Relaxed surfaces of MgHgSn2P4 (I-4)

Miller indices refer to the conventional cell with roughly a = 5.9 Å, c = 11.7 Å. A slab's termination, or an adsorbate's site, needn't be the most stable one. Unless it was free, the lattice is the bulk crystal's, which may come from another functional.

A (001) slab (6 Hg, 6 Mg, 24 P and 12 Sn atoms), relaxed in r2SCAN+rVV10 with the first 24 atoms held:
48
Lattice="5.8887 0 0 0 11.7774 0 0 0 30.1253" pbc="T T F"
Sn 2.944 0 11.46
Hg 0 2.944 11.46
Sn 2.944 5.889 11.46
Hg 0 8.833 11.46
P 1.498 1.456 12.913
P 4.391 4.432 12.913
P 1.498 7.345 12.913
P 4.391 10.321 12.913
Mg 0 0 14.336
Sn 2.944 2.944 14.336
Mg 0 5.889 14.336
Sn 2.944 8.833 14.336
P 4.432 1.498 15.76
P 1.456 4.391 15.76
P 4.432 7.386 15.76
P 1.456 10.28 15.76
Hg 2.944 0 17.213
Sn 0 2.944 17.213
Hg 2.944 5.889 17.213
Sn 0 8.833 17.213
P 1.447 1.488 18.665
P 4.442 4.401 18.665
P 1.447 7.377 18.665
P 4.442 10.289 18.665
P 0.762 2.213 7.307
P 5.125 3.674 7.305
P 0.765 8.103 7.303
P 5.127 9.564 7.302
Mg 2.944 2.944 8.493
Sn 0.001 5.89 8.547
Mg 2.946 8.834 8.491
Sn 5.887 11.776 8.55
P 4.348 1.422 9.989
P 1.54 4.468 9.988
P 4.348 7.309 9.987
P 1.542 10.355 9.988
Mg 2.922 2.945 20.089
Sn 5.857 5.975 20.082
Mg 2.898 8.818 20.148
Sn 0.052 11.727 20.088
P 4.195 1.216 21.489
P 1.552 4.618 21.584
P 4.35 7.279 21.603
P 1.454 10.295 21.591
Hg 5.828 2.88 22.066
Hg 5.017 9.699 22.716
Sn 3.614 5.269 22.936
Sn 2.975 11.542 23.334

A (100) slab (4 Hg, 4 Mg, 16 P and 8 Sn atoms), relaxed in r2SCAN+rVV10:
32
Lattice="5.8887 0 0 0 11.5055 0 0 0 26.0658" pbc="T T F"
P 3.836 3.463 7.035
P 2.185 2.025 7.187
Sn 3.448 11.415 8.235
Sn 5.883 2.765 8.573
Mg 3.219 5.189 8.717
Hg 0.005 8.848 9.519
P 1.262 4.456 10.034
P 4.52 1.298 10.123
P 4.252 7.143 10.067
P 1.727 10.428 10.055
Hg 2.943 2.903 11.228
Sn 5.831 5.831 11.642
Sn 2.893 8.758 11.571
Mg 0.102 0.082 11.682
P 4.353 4.311 13.006
P 1.384 7.362 13.008
P 1.561 1.609 13.058
P 4.48 10.064 13.06
Sn 3.002 0.078 14.423
Mg 2.843 5.834 14.384
Sn 0.051 3.005 14.495
Hg 0.002 8.656 14.838
P 4.313 7.051 15.942
P 4.581 1.391 15.998
P 1.217 4.676 16.011
P 1.682 10.208 16.032
Hg 2.94 3.095 16.546
Mg 5.614 10.942 17.349
Sn 2.95 8.518 17.493
Sn 5.385 5.663 17.83
P 0.759 7.778 18.879
P 4.997 9.216 19.031

A (001) slab (6 Hg, 6 Mg, 24 P and 12 Sn atoms), relaxed in r2SCAN+rVV10 with the first 28 atoms held:
48
Lattice="5.8887 0 0 0 11.7774 0 0 0 31.5782" pbc="T T F"
Mg 0 0 11.489
Sn 2.944 2.944 11.489
Mg 0 5.889 11.489
Sn 2.944 8.833 11.489
P 4.432 1.498 12.913
P 1.456 4.391 12.913
P 4.432 7.386 12.913
P 1.456 10.28 12.913
Hg 2.944 0 14.366
Sn 0 2.944 14.366
Hg 2.944 5.889 14.366
Sn 0 8.833 14.366
P 1.447 1.488 15.819
P 4.442 4.401 15.819
P 1.447 7.377 15.819
P 4.442 10.289 15.819
Sn 0 0 17.242
Mg 2.944 2.944 17.242
Sn 0 5.889 17.242
Mg 2.944 8.833 17.242
P 4.401 1.447 18.665
P 1.488 4.442 18.665
P 4.401 7.335 18.665
P 1.488 10.331 18.665
Sn 2.944 0 20.118
Hg 0 2.944 20.118
Sn 2.944 5.889 20.118
Hg 0 8.833 20.118
P 5.032 0.741 7.096
P 0.796 11.031 7.103
Sn 2.904 0.011 8.521
Sn 2.3 5.291 8.622
Hg 5.365 2.542 8.773
Hg 0.395 9.256 8.813
P 1.539 1.522 10.048
P 4.34 4.477 10
P 1.541 7.336 9.964
P 4.286 10.332 10.08
P 4.274 4.354 21.636
P 1.516 7.286 21.56
P 4.24 10.252 21.556
P 1.469 1.355 21.679
Sn 2.062 3.583 22.718
Mg 0.242 11.211 22.831
Mg 5.554 6.21 22.859
Sn 2.889 8.761 23.147
P 5.016 8.019 24.519
P 0.779 9.476 24.555

A (101) slab (6 Hg, 6 Mg, 24 P and 12 Sn atoms), relaxed in r2SCAN+rVV10 with the first 22 atoms held:
48
Lattice="5.8887 0 0 0 12.9249 0 0 0 30.0461" pbc="T T F"
P 1.447 1.849 11.739
P 4.391 8.311 11.739
Hg 0 6.34 12.402
Hg 2.944 12.802 12.402
P 4.401 4.364 13.073
P 1.456 10.827 13.073
Sn 0 2.438 13.713
Sn 2.944 8.9 13.713
P 4.442 0.493 14.389
P 1.498 6.955 14.389
Sn 2.944 4.998 15.023
Sn 0 11.461 15.023
P 1.488 3.046 15.649
P 4.432 9.508 15.649
Mg 2.944 1.097 16.334
Mg 0 7.559 16.334
P 4.391 5.628 16.981
P 1.447 12.091 16.981
Hg 0 3.657 17.644
Hg 2.944 10.119 17.644
P 4.401 1.681 18.315
P 1.456 8.144 18.315
P 1.15 0.472 7.703
Hg 2.888 2.1 8.118
Sn 0.411 5.363 8.131
P 5.298 7.967 8.159
Sn 2.715 11.34 8.177
P 1.031 9.147 9.09
P 4.636 3.387 9.192
Sn 3.049 7.641 9.736
Sn 5.793 1.178 9.797
P 4.231 12.152 10.297
P 1.559 5.689 10.408
Mg 2.98 3.775 11.067
Mg 5.781 10.304 11.08
Sn 2.903 6.235 18.913
Sn 0.011 12.671 18.932
P 4.631 10.663 19.657
P 1.405 4.327 19.76
Sn 2.981 2.356 20.307
Sn 0.284 8.715 20.43
P 1.637 0.191 20.893
P 4.098 7.201 21.029
Mg 2.766 10.738 21.256
Mg 5.357 4.921 21.393
Hg 5.821 1.492 22.023
P 2.448 8.302 22.066
P 4.068 3.041 22.483

A (211) slab (4 Hg, 4 Mg, 16 P and 8 Sn atoms), relaxed in r2SCAN+rVV10 with the first 12 atoms held:
32
Lattice="7.1016 0 0 -0.2229 10.9424 0 0 0 24.2489" pbc="T T F"
Hg 5.769 5.446 10.369
P 3.354 6.237 10.702
Mg 4.66 1.535 11.011
P 2.282 2.339 11.31
Sn 3.328 8.566 11.652
P 0.947 9.318 11.955
Sn 2.219 4.654 12.294
P 6.95 5.426 12.643
Hg 1.109 0.743 12.936
P 5.796 1.534 13.269
Mg 6.879 7.773 13.578
P 4.501 8.578 13.877
Sn 4.812 4.109 7.257
P 2.284 3.86 7.39
P 0.896 0.062 7.931
P 6.66 7.014 8.505
Hg 2.893 10.445 8.605
Mg 1.763 5.928 8.691
Sn 1.084 2.41 9.041
P 5.768 3.029 9.371
Sn -0.128 9.19 9.603
P 4.662 10.105 10.189
Sn 5.771 3.788 14.322
P 3.351 4.727 14.591
Sn 4.546 10.93 14.857
Hg 2.755 7.252 15.109
P 2.459 0.806 15.209
Mg 1.833 3.12 15.813
P 0.564 7.755 16.096
Sn 0.637 10.181 16.168
P 6.56 2.95 16.678
P 6.09 0.81 16.956

A (103) slab (4 Hg, 4 Mg, 16 P and 8 Sn atoms), relaxed in r2SCAN+rVV10 with the first 12 atoms held:
32
Lattice="5.8887 0 0 -2.9444 10.5412 0 0 0 26.7468" pbc="T T F"
Sn 2.944 3.812 11.177
P 1.456 5.801 11.58
Hg 2.944 7.849 11.981
P 1.447 9.889 12.386
Mg 0 1.344 12.784
P 4.432 3.376 13.159
Sn 0 5.381 13.587
P -1.447 7.395 14.01
Sn 0 9.418 14.391
P 1.456 0.866 14.794
Hg 2.944 2.914 15.194
P 1.447 4.954 15.6
P 1.466 6.601 7.385
Sn 2.271 4.204 7.537
P 4.263 0.039 8.187
Sn 2.608 8.459 8.49
Hg -0.368 2.008 9.089
P 4.322 4.246 9.093
Mg 0.046 6.163 9.484
P -1.35 8.223 9.992
Sn 0.01 10.317 10.352
P 1.498 1.776 10.764
Mg 3.036 6.819 16.133
P 1.602 8.953 16.339
Sn 0.07 0.501 16.876
P 4.518 2.487 17.2
Sn 0.008 4.608 17.684
Hg -0.058 9.527 18.016
P 3.796 5.991 18.406
Mg 2.569 2.347 18.787
P 1.173 0.221 19.115
P 2.165 4.797 19.231

A (110) slab (3 Hg, 3 Mg, 12 P and 6 Sn atoms), relaxed in r2SCAN+rVV10 with the first 8 atoms held:
24
Lattice="7.1016 0 0 -2.2186 6.7461 0 0 0 24.766" pbc="T T F"
P 0.072 2.527 11.324
Mg 0 0 11.353
Sn 2.441 3.373 11.353
P 2.505 5.889 11.383
Sn 3.551 0 13.435
P 3.577 2.515 13.428
Hg -1.109 3.373 13.435
P -1.048 5.935 13.442
P 2.375 6.003 6.781
P -0.121 2.579 7.108
Mg 2.179 3.617 7.539
Sn 6.675 0.152 7.617
Hg 1.499 6.679 9.123
P -1.004 5.936 9.245
P 3.618 2.542 9.292
Sn -1.117 3.411 9.258
Sn -0.001 0.003 15.535
P 0.147 2.519 15.536
P 2.522 5.879 15.472
Mg 2.543 3.352 15.639
Hg 3.275 0.372 17.141
Sn 5.651 3.538 17.13
P -1.174 5.963 17.686
P 3.534 2.709 17.929

A (114) slab (5 Hg, 5 Mg, 20 P and 10 Sn atoms), relaxed in r2SCAN+rVV10 with the first 12 atoms held:
40
Lattice="8.3279 0 0 4.164 10.1217 0 0 0 26.1576" pbc="T T F"
Sn 6.246 6.617 11.898
Hg 10.41 6.617 11.898
P 6.253 9.132 11.927
P 10.403 9.18 11.893
P 4.135 2.36 13.073
P 8.357 2.371 13.065
Mg 4.164 9.965 13.081
Sn 8.328 9.965 13.081
Sn 2.082 3.191 14.264
Hg 6.246 3.191 14.264
P 10.417 5.706 14.293
P 6.239 5.754 14.26
P 6.259 4.471 7.671
P 8.359 8.762 7.898
P 4.127 8.509 8.116
Mg 8.089 6.212 8.248
P 2.027 4.912 8.267
Sn 4.377 5.994 8.507
P 6.328 2.769 9.047
Sn 10.299 8.934 9.366
Hg 6.355 9.002 9.35
P 2.143 3.278 9.501
Mg 4.433 3.097 10.685
Sn 8.183 3.325 10.699
P 8.308 5.827 10.758
P 4.186 5.598 10.973
Sn 4.183 6.636 15.334
Mg 8.301 6.555 15.435
P 4 9.133 15.461
P 8.456 9.083 15.451
Hg 6.231 10.038 16.171
P 6.433 2.18 16.651
P 2.067 2.438 16.677
Sn 10.375 9.746 17.094
Mg 4.349 3.328 17.235
P 4.399 5.83 17.768
P 8.036 5.682 17.888
Hg 10.358 6.325 18.091
Sn 8.305 2.992 18.212
Sn 6.349 7.492 18.345
